Relaxed structures: Fm-3m BaF2(111) on P42/nmc ZrO2(001)

5 cells of BaF2(111) on 6 of ZrO2(001), with [1-21] along [100]; the film is strained by −0.9% and −4.6% in the plane and +2.5% along its normal. The learned potential PET-MAD placed the film on the substrate, for up to three pairs of terminations. DFT then relaxed up to 6 Å on each side of the interface, with the rest of the substrate held and the rest of the film rigid, and the same atoms of each slab alone.

The interface (30 Ba, 60 F, 84 O and 42 Zr atoms), relaxed in r2SCAN+rVV10:
216
Lattice="-7.1917 0 0 -3.5958 -10.7875 0 0 0 53.76" pbc="T T F"
O -9.008 -10.78 7.284
O -5.412 -10.78 7.284
O -9.008 -7.184 7.284
O -5.412 -7.184 7.284
O -5.412 -3.588 7.284
O -1.817 -3.588 7.284
Zr -9.006 -8.984 8.231
Zr -5.41 -8.984 8.231
Zr -5.41 -5.388 8.231
Zr -1.815 -5.388 8.231
Zr -5.41 -1.792 8.231
Zr -1.815 -1.792 8.231
O -7.208 -8.979 9.169
O -3.612 -8.979 9.169
O -7.208 -5.384 9.169
O -3.612 -5.384 9.169
O -7.208 -1.788 9.169
O -3.612 -1.788 9.169
O -9.006 -10.779 9.901
O -5.41 -10.779 9.901
O -9.006 -7.183 9.901
O -5.41 -7.183 9.901
O -5.41 -3.587 9.901
O -1.815 -3.587 9.901
Zr -7.211 -10.786 10.871
Zr -3.615 -10.786 10.871
Zr -7.211 -7.19 10.871
Zr -3.615 -7.19 10.871
Zr -7.211 -3.595 10.871
Zr -3.615 -3.595 10.871
O -7.198 -8.988 11.876
O -3.602 -8.988 11.876
O -7.198 -5.393 11.876
O -3.602 -5.393 11.876
O -7.198 -1.797 11.876
O -3.602 -1.797 11.876
O -8.991 -7.191 12.481
O -5.395 -7.191 12.481
O -5.395 -3.595 12.481
O -1.8 -3.595 12.481
O -5.395 0 12.481
O -1.799 0 12.481
Zr -8.99 -8.99 13.491
Zr -5.394 -8.99 13.491
Zr -5.394 -5.394 13.491
Zr -1.798 -5.394 13.491
Zr -5.394 -1.798 13.491
Zr -1.798 -1.798 13.491
O -7.192 -8.99 14.532
O -3.596 -8.99 14.532
O -7.192 -5.394 14.532
O -3.596 -5.394 14.532
O -7.192 -1.798 14.532
O -3.596 -1.798 14.532
O -8.99 -7.192 15.05
O -5.394 -7.192 15.05
O -5.394 -3.596 15.05
O -1.798 -3.596 15.05
O -5.394 0 15.05
O -1.798 0 15.05
Zr -7.192 -7.192 16.091
Zr -3.596 -7.192 16.091
Zr -7.192 -3.596 16.091
Zr -3.596 -3.596 16.091
Zr -3.596 0 16.091
Zr 0 0 16.091
O -7.192 -8.99 17.132
O -3.596 -8.99 17.132
O -7.192 -5.394 17.132
O -3.596 -5.394 17.132
O -7.192 -1.798 17.132
O -3.596 -1.798 17.132
O -8.99 -7.192 17.651
O -5.394 -7.192 17.651
O -5.394 -3.596 17.651
O -1.798 -3.596 17.651
O -5.394 0 17.651
O -1.798 0 17.651
Zr -8.99 -8.99 18.692
Zr -5.394 -8.99 18.692
Zr -5.394 -5.394 18.692
Zr -1.798 -5.394 18.692
Zr -5.394 -1.798 18.692
Zr -1.798 -1.798 18.692
O -7.192 -9.015 19.687
O -3.601 -8.983 19.737
O -7.197 -5.394 19.737
O -3.595 -5.368 19.688
O -7.182 -1.799 19.726
O -3.596 -1.794 19.679
O -8.999 -10.762 20.308
O -8.979 -7.212 20.272
O -5.384 -7.168 20.273
O -5.401 -3.619 20.309
O -1.78 -3.569 20.313
O -1.778 -0.024 20.311
Zr -7.189 -10.765 21.287
Zr -3.6 -10.777 21.336
Zr -7.188 -7.172 21.294
Zr -3.592 -7.212 21.293
Zr -7.195 -3.607 21.334
Zr -3.591 -3.621 21.29
O -6.845 -8.969 22.182
O -3.251 -5.416 22.186
O -3.713 -1.798 22.186
O -3.676 -8.979 22.349
O -7.273 -5.404 22.349
O -7.061 -1.799 22.325
O -8.908 -10.664 22.993
O -8.9 -7.385 22.963
O -5.306 -6.999 22.964
O -5.311 -3.719 22.997
O -1.73 -3.511 23.095
O -1.727 -0.085 23.093
Zr -5.435 -8.88 23.833
Zr -1.838 -5.506 23.835
Zr -5.23 -1.797 23.761
Zr -1.55 -1.798 24.107
Zr -9.12 -9.025 24.171
Zr -5.522 -5.359 24.171
O -7.152 -9.066 24.82
O -3.556 -5.318 24.823
O -3.535 -1.791 24.798
O -3.793 -9.225 25.009
O -7.386 -5.158 25.009
O -6.845 -1.788 24.971
F -9.119 -7.26 25.596
F -5.527 -7.122 25.598
F -8.807 -10.325 26.226
F -5.212 -4.058 26.228
F -1.632 -1.813 26.424
Ba -3.884 -10.514 27.282
Ba -7.428 -8.252 27.288
Ba -3.833 -6.14 27.29
Ba -7.48 -3.887 27.292
Ba -4.018 -1.805 27.304
F -6.346 -10.406 28.226
F -2.752 -3.988 28.23
F -9.915 -8.301 28.265
F -6.317 -6.094 28.269
F -6.383 -1.805 28.351
F -3.889 -10.428 30.006
F -7.469 -8.27 30.008
F -3.873 -6.123 30.009
F -7.486 -3.965 30.011
F -3.888 -1.802 30.024
Ba -6.311 -10.432 30.962
Ba -9.903 -8.28 30.967
Ba -6.306 -6.114 30.97
Ba -2.716 -3.961 30.965
Ba -6.317 -1.802 31.001
F -8.738 -10.433 31.933
F -5.142 -8.275 31.933
F -8.738 -6.118 31.933
F -5.142 -3.96 31.933
F -1.546 -1.803 31.933
F -6.29 -10.432 33.673
F -9.886 -8.274 33.673
F -6.29 -6.117 33.673
F -2.694 -3.959 33.673
F -6.29 -1.802 33.673
Ba -8.713 -10.432 34.626
Ba -5.117 -8.275 34.626
Ba -8.713 -6.117 34.626
Ba -5.117 -3.96 34.626
Ba -1.521 -1.802 34.626
F -3.944 -10.433 35.577
F -7.54 -8.275 35.577
F -3.944 -6.118 35.577
F -7.54 -3.96 35.577
F -3.944 -1.803 35.577
F -8.687 -10.432 37.318
F -5.091 -8.274 37.318
F -8.687 -6.117 37.318
F -5.091 -3.959 37.318
F -1.495 -1.802 37.318
Ba -3.918 -10.432 38.27
Ba -7.514 -8.275 38.27
Ba -3.918 -6.117 38.27
Ba -7.514 -3.96 38.27
Ba -3.918 -1.802 38.27
F -6.341 -10.433 39.221
F -9.937 -8.275 39.221
F -6.341 -6.118 39.221
F -2.745 -3.96 39.221
F -6.341 -1.803 39.221
F -3.893 -10.432 40.962
F -7.489 -8.274 40.962
F -3.893 -6.117 40.962
F -7.489 -3.959 40.962
F -3.893 -1.802 40.962
Ba -6.325 -10.433 41.925
Ba -9.921 -8.275 41.925
Ba -6.325 -6.118 41.925
Ba -2.729 -3.96 41.925
Ba -6.325 -1.803 41.925
F -8.751 -10.432 42.893
F -5.155 -8.274 42.893
F -8.751 -6.117 42.893
F -5.155 -3.959 42.893
F -1.559 -1.802 42.893
F -6.308 -10.433 44.594
F -9.903 -8.276 44.594
F -6.308 -6.118 44.594
F -2.712 -3.961 44.594
F -6.308 -1.803 44.594
Ba -8.732 -10.434 45.566
Ba -5.136 -8.277 45.566
Ba -8.732 -6.119 45.566
Ba -5.136 -3.962 45.566
Ba -1.54 -1.804 45.566
F -3.961 -10.431 46.474
F -7.557 -8.274 46.474
F -3.961 -6.116 46.474
F -7.557 -3.959 46.474
F -3.961 -1.801 46.474

The strained slab of Fm-3m BaF2(111) alone (30 Ba and 60 F atoms), relaxed in r2SCAN+rVV10:
90
Lattice="-7.1917 0 0 -3.5958 -10.7875 0 0 0 33.6" pbc="T T F"
F -8.678 -10.433 6.774
F -5.082 -8.273 6.775
F -8.676 -6.116 6.777
F -5.081 -3.962 6.774
F -1.485 -1.804 6.775
Ba -3.909 -10.435 7.681
Ba -7.504 -8.277 7.682
Ba -3.909 -6.118 7.681
Ba -7.505 -3.963 7.68
Ba -3.91 -1.804 7.682
F -6.332 -10.434 8.653
F -9.927 -8.277 8.652
F -6.33 -6.118 8.654
F -2.736 -3.96 8.653
F -6.332 -1.805 8.653
F -3.887 -10.431 10.354
F -7.482 -8.274 10.354
F -3.886 -6.116 10.354
F -7.483 -3.959 10.354
F -3.887 -1.801 10.355
Ba -6.316 -10.432 11.324
Ba -9.912 -8.274 11.323
Ba -6.316 -6.116 11.323
Ba -2.72 -3.959 11.324
Ba -6.316 -1.802 11.322
F -8.745 -10.431 12.285
F -5.149 -8.274 12.285
F -8.745 -6.116 12.285
F -5.149 -3.959 12.285
F -1.553 -1.801 12.285
F -6.297 -10.43 14.026
F -9.892 -8.273 14.026
F -6.297 -6.115 14.026
F -2.701 -3.958 14.026
F -6.297 -1.8 14.026
Ba -8.719 -10.431 14.978
Ba -5.123 -8.273 14.978
Ba -8.719 -6.116 14.978
Ba -5.123 -3.958 14.978
Ba -1.528 -1.801 14.978
F -3.951 -10.431 15.93
F -7.546 -8.274 15.93
F -3.95 -6.116 15.93
F -7.546 -3.959 15.93
F -3.95 -1.801 15.93
F -8.694 -10.43 17.67
F -5.098 -8.273 17.67
F -8.694 -6.115 17.67
F -5.098 -3.958 17.67
F -1.502 -1.8 17.67
Ba -3.925 -10.431 18.622
Ba -7.521 -8.273 18.622
Ba -3.925 -6.116 18.622
Ba -7.521 -3.958 18.622
Ba -3.925 -1.801 18.622
F -6.348 -10.431 19.574
F -9.944 -8.274 19.574
F -6.348 -6.116 19.574
F -2.752 -3.959 19.574
F -6.348 -1.801 19.574
F -3.899 -10.43 21.314
F -7.495 -8.273 21.314
F -3.899 -6.115 21.314
F -7.495 -3.958 21.314
F -3.899 -1.8 21.314
Ba -6.331 -10.431 22.278
Ba -9.927 -8.274 22.278
Ba -6.331 -6.116 22.278
Ba -2.736 -3.959 22.278
Ba -6.331 -1.801 22.278
F -8.758 -10.43 23.246
F -5.162 -8.272 23.246
F -8.758 -6.115 23.246
F -5.162 -3.957 23.246
F -1.566 -1.8 23.246
F -6.314 -10.432 24.947
F -9.91 -8.274 24.947
F -6.314 -6.117 24.947
F -2.718 -3.959 24.947
F -6.314 -1.802 24.947
Ba -8.739 -10.433 25.919
Ba -5.143 -8.275 25.919
Ba -8.739 -6.118 25.919
Ba -5.143 -3.96 25.919
Ba -1.547 -1.803 25.919
F -3.968 -10.43 26.826
F -7.564 -8.272 26.826
F -3.968 -6.114 26.826
F -7.564 -3.957 26.826
F -3.968 -1.8 26.826
